Relaxed surfaces of Mn3V3O8 (P-1)

Miller indices refer to the conventional cell with roughly a = 6.0 Å, b = 6.0 Å, c = 5.9 Å, alpha = 117.9°, beta = 119.0°, gamma = 59.1°. A slab's termination, or an adsorbate's site, needn't be the most stable one. Unless it was free, the lattice is the bulk crystal's, which may come from another functional.

A (001) slab with O added as an adsorbate (12 Mn, 33 O and 12 V atoms, net moment 13.9 μB), relaxed in RPBE with the first 39 atoms held:
57
Lattice="5.9483 0 0 0.0001 10.5125 0 0 0 24.6719" pbc="T T F"
Mn 0.009 10.403 6.105
Mn 2.982 1.649 6.876
Mn 5.935 6.909 6.982
O 4.566 0.654 7.341
O 0.016 8.803 7.334
O 1.389 0.666 7.352
O 2.984 3.476 7.478
O 4.375 5.936 7.507
O 1.589 5.975 7.512
O 2.988 8.577 7.494
O 0.009 3.33 7.598
V 0.006 1.668 8.545
V 4.4 4.249 8.52
V 2.945 6.794 8.462
V 1.604 9.472 8.543
V 4.356 9.477 8.541
V 1.561 4.225 8.552
O 0.002 10.349 9.549
O 0.003 4.934 9.666
O 2.983 5.126 9.695
O 4.291 7.819 9.744
O 2.982 10.278 9.709
O 4.59 2.55 9.777
O 1.381 2.562 9.782
O 1.641 7.836 9.756
Mn 5.938 6.794 10.44
Mn 2.984 1.571 10.593
Mn 0.004 3.263 11.051
Mn 2.97 8.407 11.121
Mn 5.939 10.099 11.579
Mn 2.985 4.876 11.732
O 1.333 3.834 12.416
O 4.632 3.851 12.428
O 1.594 9.108 12.39
O 4.333 9.12 12.395
O 5.941 1.392 12.463
O 5.94 6.544 12.477
O 2.971 6.736 12.506
O 2.973 1.321 12.623
V 1.378 2.211 13.62
V 4.554 2.21 13.614
V 1.418 7.459 13.612
V 2.97 10.02 13.639
V 0.077 4.911 13.738
V 4.512 7.417 13.661
O 5.921 3.144 14.642
O 2.96 8.345 14.577
O 1.409 5.658 14.678
O 4.547 5.721 14.659
O 5.928 8.203 14.687
O 2.953 2.852 14.766
O 1.615 0.527 14.859
O 4.33 0.547 14.868
Mn 3.025 4.732 15.302
Mn 5.939 10.03 15.292
Mn 2.966 1.264 16.069
O 2.946 1.966 17.554

A (001) slab with CO added as an adsorbate (1 C, 12 Mn, 33 O and 12 V atoms, net moment 13.2 μB), relaxed in RPBE with the first 39 atoms held:
58
Lattice="5.9483 0 0 0.0001 10.5125 0 0 0 24.6719" pbc="T T F"
Mn 0.009 10.403 6.105
Mn 2.982 1.649 6.876
Mn 5.935 6.909 6.982
O 4.566 0.654 7.341
O 0.016 8.803 7.334
O 1.389 0.666 7.352
O 2.984 3.476 7.478
O 4.375 5.936 7.507
O 1.589 5.975 7.512
O 2.988 8.577 7.494
O 0.009 3.33 7.598
V 0.006 1.668 8.545
V 4.4 4.249 8.52
V 2.945 6.794 8.462
V 1.604 9.472 8.543
V 4.356 9.477 8.541
V 1.561 4.225 8.552
O 0.002 10.349 9.549
O 0.003 4.934 9.666
O 2.983 5.126 9.695
O 4.291 7.819 9.744
O 2.982 10.278 9.709
O 4.59 2.55 9.777
O 1.381 2.562 9.782
O 1.641 7.836 9.756
Mn 5.938 6.794 10.44
Mn 2.984 1.571 10.593
Mn 0.004 3.263 11.051
Mn 2.97 8.407 11.121
Mn 5.939 10.099 11.579
Mn 2.985 4.876 11.732
O 1.333 3.834 12.416
O 4.632 3.851 12.428
O 1.594 9.108 12.39
O 4.333 9.12 12.395
O 5.941 1.392 12.463
O 5.94 6.544 12.477
O 2.971 6.736 12.506
O 2.973 1.321 12.623
V 1.371 2.203 13.625
V 4.567 2.197 13.625
V 1.412 7.446 13.62
V 2.971 10.003 13.637
V 0.03 4.88 13.712
V 4.521 7.422 13.651
O 2.965 8.346 14.575
O 5.933 3.09 14.674
O 1.391 5.693 14.659
O 4.543 5.732 14.663
O 5.936 8.209 14.686
O 1.606 0.49 14.832
O 4.334 0.495 14.821
O 2.961 2.848 14.848
Mn 2.989 4.744 15.187
Mn 5.939 10.046 15.275
Mn 2.957 1.277 16.096
C 3.043 1.08 18.016
O 3.092 0.96 19.173

A (001) slab (12 Mn, 32 O and 12 V atoms, net moment 12.3 μB), relaxed in RPBE with the first 39 atoms held:
56
Lattice="5.9483 0 0 0.0001 10.5125 0 0 0 24.6719" pbc="T T F"
Mn 0.009 10.403 6.105
Mn 2.982 1.649 6.876
Mn 5.935 6.909 6.982
O 4.566 0.654 7.341
O 0.016 8.803 7.334
O 1.389 0.666 7.352
O 2.984 3.476 7.478
O 4.375 5.936 7.507
O 1.589 5.975 7.512
O 2.988 8.577 7.494
O 0.009 3.33 7.598
V 0.006 1.668 8.545
V 4.4 4.249 8.52
V 2.945 6.794 8.462
V 1.604 9.472 8.543
V 4.356 9.477 8.541
V 1.561 4.225 8.552
O 0.002 10.349 9.549
O 0.003 4.934 9.666
O 2.983 5.126 9.695
O 4.291 7.819 9.744
O 2.982 10.278 9.709
O 4.59 2.55 9.777
O 1.381 2.562 9.782
O 1.641 7.836 9.756
Mn 5.938 6.794 10.44
Mn 2.984 1.571 10.593
Mn 0.004 3.263 11.051
Mn 2.97 8.407 11.121
Mn 5.939 10.099 11.579
Mn 2.985 4.876 11.732
O 1.333 3.834 12.416
O 4.632 3.851 12.428
O 1.594 9.108 12.39
O 4.333 9.12 12.395
O 5.941 1.392 12.463
O 5.94 6.544 12.477
O 2.971 6.736 12.506
O 2.973 1.321 12.623
V 1.37 2.198 13.63
V 4.567 2.196 13.63
V 1.413 7.443 13.617
V 2.969 10.004 13.627
V 0.034 4.879 13.711
V 4.522 7.424 13.653
O 2.965 8.339 14.573
O 5.933 3.093 14.677
O 1.388 5.692 14.661
O 4.55 5.736 14.665
O 5.94 8.197 14.692
O 1.587 0.494 14.821
O 4.359 0.51 14.832
O 2.958 2.87 14.836
Mn 2.992 4.763 15.194
Mn 5.941 10.023 15.295
Mn 2.967 1.271 16.069
